Relaxed surfaces of Ni43Al2Au14 (P-3)

Miller indices refer to the conventional cell with roughly a = 7.4 Å, c = 15.4 Å. A slab's termination, or an adsorbate's site, needn't be the most stable one. Unless it was free, the lattice is the bulk crystal's, which may come from another functional.

A (0001) slab (2 Al, 14 Au and 43 Ni atoms, net moment 29.7 μB), relaxed in r2SCAN:
59
Lattice="7.4373 0 0 -3.7186 6.4409 0 0 0 27.0987" pbc="T T F"
Au 1.041 3.055 7.085
Au -1.593 4.011 7.085
Au 0.552 5.815 7.085
Au 1.603 0.321 7.207
Au 6.358 1.228 7.207
Au 3.195 4.892 7.207
Au 3.719 2.147 7.266
Ni 0.044 1.427 9.539
Ni 2.469 1.435 9.546
Ni 4.96 1.421 9.546
Ni 3.726 3.585 9.546
Ni -2.504 5.689 9.539
Ni 2.46 5.765 9.539
Ni -1.214 3.554 9.565
Ni 1.248 3.612 9.565
Ni -0.033 5.715 9.565
Ni 1.243 0.709 11.542
Ni 3.715 0.714 11.525
Ni 6.202 0.722 11.542
Ni 0.008 2.857 11.53
Ni 2.479 2.867 11.525
Ni 4.962 2.86 11.525
Ni -1.248 5.005 11.53
Ni 1.24 5.019 11.53
Ni 3.711 5.01 11.542
Ni 0 0 13.549
Ni 4.967 0.004 13.55
Ni -1.232 2.142 13.549
Ni 1.239 2.137 13.55
Al 0 4.294 13.545
Ni 2.48 4.303 13.549
Ni 4.95 4.299 13.55
Ni -1.248 6.437 13.549
Al 3.719 2.147 13.554
Ni 0.008 1.431 15.556
Ni 2.478 1.422 15.569
Ni 4.967 1.436 15.569
Ni -1.243 3.58 15.574
Ni 1.24 3.574 15.574
Ni 3.711 3.584 15.569
Ni -2.484 5.719 15.556
Ni 0.004 5.727 15.574
Ni 2.476 5.732 15.556
Ni 3.752 0.725 17.534
Ni 2.471 2.829 17.534
Ni 4.933 2.887 17.534
Ni 1.258 0.676 17.559
Ni 6.223 0.752 17.559
Ni -0.008 2.856 17.553
Ni -1.242 5.02 17.553
Ni 1.249 5.006 17.553
Ni 3.675 5.013 17.559
Au 0 4.294 19.833
Au 0.523 1.549 19.892
Au -2.639 5.213 19.892
Au 2.116 6.12 19.892
Au 3.167 0.626 20.014
Au 5.312 2.43 20.014
Au 2.677 3.385 20.014

A (0001) slab with O added as an adsorbate (2 Al, 14 Au, 43 Ni and 1 O atoms, net moment 29.5 μB), relaxed in r2SCAN with the first 34 atoms held:
60
Lattice="7.4373 0 0 -3.7186 6.4409 0 0 0 27.0987" pbc="T T F"
Au 1.041 3.055 5.835
Au -1.593 4.011 5.835
Au 0.552 5.815 5.835
Au 1.603 0.321 5.957
Au 6.358 1.228 5.957
Au 3.719 2.147 6.016
Au 3.195 4.892 5.957
Ni 0.044 1.427 8.289
Ni 2.469 1.435 8.296
Ni 4.96 1.421 8.296
Ni -1.214 3.554 8.315
Ni 1.248 3.612 8.315
Ni 3.726 3.585 8.296
Ni -2.504 5.689 8.289
Ni -0.033 5.715 8.315
Ni 2.46 5.765 8.289
Ni 1.243 0.709 10.292
Ni 3.715 0.714 10.275
Ni 6.202 0.722 10.292
Ni 0.008 2.857 10.28
Ni 2.479 2.867 10.275
Ni 4.962 2.86 10.275
Ni -1.248 5.005 10.28
Ni 1.24 5.019 10.28
Ni 3.711 5.01 10.292
Ni 0 0 12.299
Ni 4.967 0.004 12.3
Ni -1.232 2.142 12.299
Ni 1.239 2.137 12.3
Al 3.719 2.147 12.304
Al 0 4.294 12.295
Ni 2.48 4.303 12.299
Ni 4.95 4.299 12.3
Ni -1.248 6.437 12.299
Ni 0.006 1.435 14.296
Ni 2.477 1.426 14.343
Ni 4.947 1.433 14.341
Ni -1.238 3.556 14.327
Ni 1.238 3.567 14.315
Ni 3.703 3.581 14.342
Ni -2.484 5.709 14.297
Ni 0.009 5.742 14.311
Ni 2.493 5.735 14.292
Ni -1.198 4.988 16.234
Ni 1.278 5.046 16.222
Ni 1.225 0.647 16.272
Ni 6.189 0.757 16.275
Ni 2.465 2.849 16.314
Ni 4.916 2.868 16.314
Ni 3.705 0.715 16.391
Ni 0.011 2.848 16.354
Ni 3.714 5.007 16.354
Au 1.34 1.708 18.571
Au -1.299 2.554 18.605
Au 3.408 3.578 18.631
Au 0.713 4.442 18.595
Au -1.92 5.393 18.613
Au 2.86 6.271 18.621
Au 3.879 0.598 19.144
O 4.539 2.368 20.038

A (0001) slab (2 Al, 14 Au and 43 Ni atoms, net moment 29.3 μB), relaxed in r2SCAN with the first 34 atoms held:
59
Lattice="7.4373 0 0 -3.7186 6.4409 0 0 0 27.0987" pbc="T T F"
Au 1.041 3.055 5.835
Au -1.593 4.011 5.835
Au 0.552 5.815 5.835
Au 1.603 0.321 5.957
Au 6.358 1.228 5.957
Au 3.719 2.147 6.016
Au 3.195 4.892 5.957
Ni 0.044 1.427 8.289
Ni 2.469 1.435 8.296
Ni 4.96 1.421 8.296
Ni -1.214 3.554 8.315
Ni 1.248 3.612 8.315
Ni 3.726 3.585 8.296
Ni -2.504 5.689 8.289
Ni -0.033 5.715 8.315
Ni 2.46 5.765 8.289
Ni 1.243 0.709 10.292
Ni 3.715 0.714 10.275
Ni 6.202 0.722 10.292
Ni 0.008 2.857 10.28
Ni 2.479 2.867 10.275
Ni 4.962 2.86 10.275
Ni -1.248 5.005 10.28
Ni 1.24 5.019 10.28
Ni 3.711 5.01 10.292
Ni 0 0 12.299
Ni 4.967 0.004 12.3
Ni -1.232 2.142 12.299
Ni 1.239 2.137 12.3
Al 3.719 2.147 12.304
Al 0 4.294 12.295
Ni 2.48 4.303 12.299
Ni 4.95 4.299 12.3
Ni -1.248 6.437 12.299
Ni 0.005 1.436 14.308
Ni 2.47 1.425 14.317
Ni 4.959 1.438 14.317
Ni -1.247 3.567 14.324
Ni 1.235 3.573 14.325
Ni 3.702 3.586 14.332
Ni -2.482 5.713 14.309
Ni 0.006 5.73 14.313
Ni 2.491 5.734 14.305
Ni 1.235 0.664 16.292
Ni 3.718 0.716 16.282
Ni 6.199 0.758 16.287
Ni 2.445 2.825 16.299
Ni -0.007 2.862 16.337
Ni 4.904 2.879 16.292
Ni -1.205 4.994 16.275
Ni 1.28 5.034 16.264
Ni 3.711 5.018 16.354
Au 1.043 1.716 18.634
Au 0.438 4.445 18.614
Au -2.189 5.398 18.633
Au 5.82 2.558 18.657
Au 3.182 3.523 18.657
Au 2.586 6.245 18.664
Au 3.674 0.763 18.835

A (0001) slab with O2H added as an adsorbate (2 Al, 14 Au, 1 H, 43 Ni and 2 O atoms, net moment 29.1 μB), relaxed in r2SCAN with the first 34 atoms held:
62
Lattice="7.4373 0 0 -3.7186 6.4409 0 0 0 27.0987" pbc="T T F"
Au 1.041 3.055 5.835
Au -1.593 4.011 5.835
Au 0.552 5.815 5.835
Au 1.603 0.321 5.957
Au 6.358 1.228 5.957
Au 3.719 2.147 6.016
Au 3.195 4.892 5.957
Ni 0.044 1.427 8.289
Ni 2.469 1.435 8.296
Ni 4.96 1.421 8.296
Ni -1.214 3.554 8.315
Ni 1.248 3.612 8.315
Ni 3.726 3.585 8.296
Ni -2.504 5.689 8.289
Ni -0.033 5.715 8.315
Ni 2.46 5.765 8.289
Ni 1.243 0.709 10.292
Ni 3.715 0.714 10.275
Ni 6.202 0.722 10.292
Ni 0.008 2.857 10.28
Ni 2.479 2.867 10.275
Ni 4.962 2.86 10.275
Ni -1.248 5.005 10.28
Ni 1.24 5.019 10.28
Ni 3.711 5.01 10.292
Ni 0 0 12.299
Ni 4.967 0.004 12.3
Ni -1.232 2.142 12.299
Ni 1.239 2.137 12.3
Al 3.719 2.147 12.304
Al 0 4.294 12.295
Ni 2.48 4.303 12.299
Ni 4.95 4.299 12.3
Ni -1.248 6.437 12.299
Ni -0.01 1.432 14.303
Ni 2.467 1.433 14.329
Ni 4.963 1.424 14.328
Ni -1.242 3.571 14.308
Ni 1.254 3.579 14.336
Ni 3.718 3.567 14.343
Ni -2.491 5.717 14.289
Ni -0.001 5.738 14.303
Ni 2.487 5.728 14.306
Ni -1.25 5.015 16.241
Ni 1.189 0.682 16.267
Ni 3.679 0.735 16.29
Ni 6.202 0.701 16.347
Ni 5.003 2.839 16.303
Ni 0.019 2.883 16.286
Ni 3.719 4.978 16.318
Ni 1.23 5.055 16.269
Ni 2.483 2.853 16.355
Au 4.587 0.294 18.593
Au 2.003 1.273 18.605
Au -0.732 2.195 18.622
Au 1.403 3.991 18.61
Au 4.055 3.139 18.652
Au 3.573 5.888 18.654
Au -1.243 4.932 18.785
O 6.879 0.725 20.546
O 5.509 0.504 20.983
H 1.873 6.109 21.465

A (0001) slab (2 Al, 14 Au and 43 Ni atoms, net moment 29.3 μB), relaxed in r2SCAN with the first 34 atoms held:
59
Lattice="7.4373 0 0 -3.7186 6.4409 0 0 0 27.0987" pbc="T T F"
Au 1.041 3.055 5.835
Au -1.593 4.011 5.835
Au 0.552 5.815 5.835
Au 1.603 0.321 5.957
Au 6.358 1.228 5.957
Au 3.719 2.147 6.016
Au 3.195 4.892 5.957
Ni 0.044 1.427 8.289
Ni 2.469 1.435 8.296
Ni 4.96 1.421 8.296
Ni -1.214 3.554 8.315
Ni 1.248 3.612 8.315
Ni 3.726 3.585 8.296
Ni -2.504 5.689 8.289
Ni -0.033 5.715 8.315
Ni 2.46 5.765 8.289
Ni 1.243 0.709 10.292
Ni 3.715 0.714 10.275
Ni 6.202 0.722 10.292
Ni 0.008 2.857 10.28
Ni 2.479 2.867 10.275
Ni 4.962 2.86 10.275
Ni -1.248 5.005 10.28
Ni 1.24 5.019 10.28
Ni 3.711 5.01 10.292
Ni 0 0 12.299
Ni 4.967 0.004 12.3
Ni -1.232 2.142 12.299
Ni 1.239 2.137 12.3
Al 3.719 2.147 12.304
Al 0 4.294 12.295
Ni 2.48 4.303 12.299
Ni 4.95 4.299 12.3
Ni -1.248 6.437 12.299
Ni -0.006 1.429 14.308
Ni 2.466 1.436 14.333
Ni 4.965 1.422 14.334
Ni -1.241 3.571 14.31
Ni 1.259 3.58 14.324
Ni 3.718 3.566 14.335
Ni -2.486 5.722 14.293
Ni 0 5.74 14.308
Ni 2.488 5.734 14.306
Ni -1.242 5.01 16.249
Ni 1.2 0.68 16.291
Ni 3.673 0.739 16.297
Ni 5 2.84 16.299
Ni 0.042 2.885 16.266
Ni 3.723 4.974 16.294
Ni 1.234 5.057 16.264
Ni 6.205 0.711 16.358
Ni 2.486 2.864 16.361
Au 4.629 0.396 18.65
Au 1.991 1.354 18.646
Au -0.75 2.281 18.634
Au 4.055 3.237 18.649
Au 1.397 4.082 18.637
Au 3.572 5.993 18.652
Au -1.234 5.037 18.809

A (0001) slab with O added as an adsorbate (2 Al, 14 Au, 43 Ni and 1 O atoms, net moment 29.3 μB), relaxed in r2SCAN with the first 34 atoms held:
60
Lattice="7.4373 0 0 -3.7186 6.4409 0 0 0 27.0987" pbc="T T F"
Au 1.041 3.055 5.835
Au -1.593 4.011 5.835
Au 0.552 5.815 5.835
Au 1.603 0.321 5.957
Au 6.358 1.228 5.957
Au 3.719 2.147 6.016
Au 3.195 4.892 5.957
Ni 0.044 1.427 8.289
Ni 2.469 1.435 8.296
Ni 4.96 1.421 8.296
Ni -1.214 3.554 8.315
Ni 1.248 3.612 8.315
Ni 3.726 3.585 8.296
Ni -2.504 5.689 8.289
Ni -0.033 5.715 8.315
Ni 2.46 5.765 8.289
Ni 1.243 0.709 10.292
Ni 3.715 0.714 10.275
Ni 6.202 0.722 10.292
Ni 0.008 2.857 10.28
Ni 2.479 2.867 10.275
Ni 4.962 2.86 10.275
Ni -1.248 5.005 10.28
Ni 1.24 5.019 10.28
Ni 3.711 5.01 10.292
Ni 0 0 12.299
Ni 4.967 0.004 12.3
Ni -1.232 2.142 12.299
Ni 1.239 2.137 12.3
Al 3.719 2.147 12.304
Al 0 4.294 12.295
Ni 2.48 4.303 12.299
Ni 4.95 4.299 12.3
Ni -1.248 6.437 12.299
Ni 0.003 1.437 14.304
Ni 2.481 1.425 14.322
Ni -1.247 3.564 14.311
Ni 1.233 3.572 14.313
Ni 3.706 3.581 14.335
Ni -2.487 5.705 14.292
Ni 0.008 5.745 14.32
Ni 2.495 5.733 14.305
Ni 4.951 1.435 14.351
Ni 1.234 0.651 16.248
Ni -1.197 4.999 16.234
Ni 1.273 5.051 16.243
Ni 6.201 0.74 16.308
Ni 2.433 2.834 16.28
Ni -0.013 2.862 16.329
Ni 4.923 2.882 16.307
Ni 3.708 0.727 16.39
Ni 3.701 5.005 16.374
Au 1.235 1.525 18.601
Au -1.393 2.42 18.6
Au 3.388 3.292 18.584
Au 0.652 4.263 18.583
Au -2 5.195 18.614
Au 2.805 5.996 18.63
Au 3.693 0.538 19.143
O 5.556 0.861 20.035
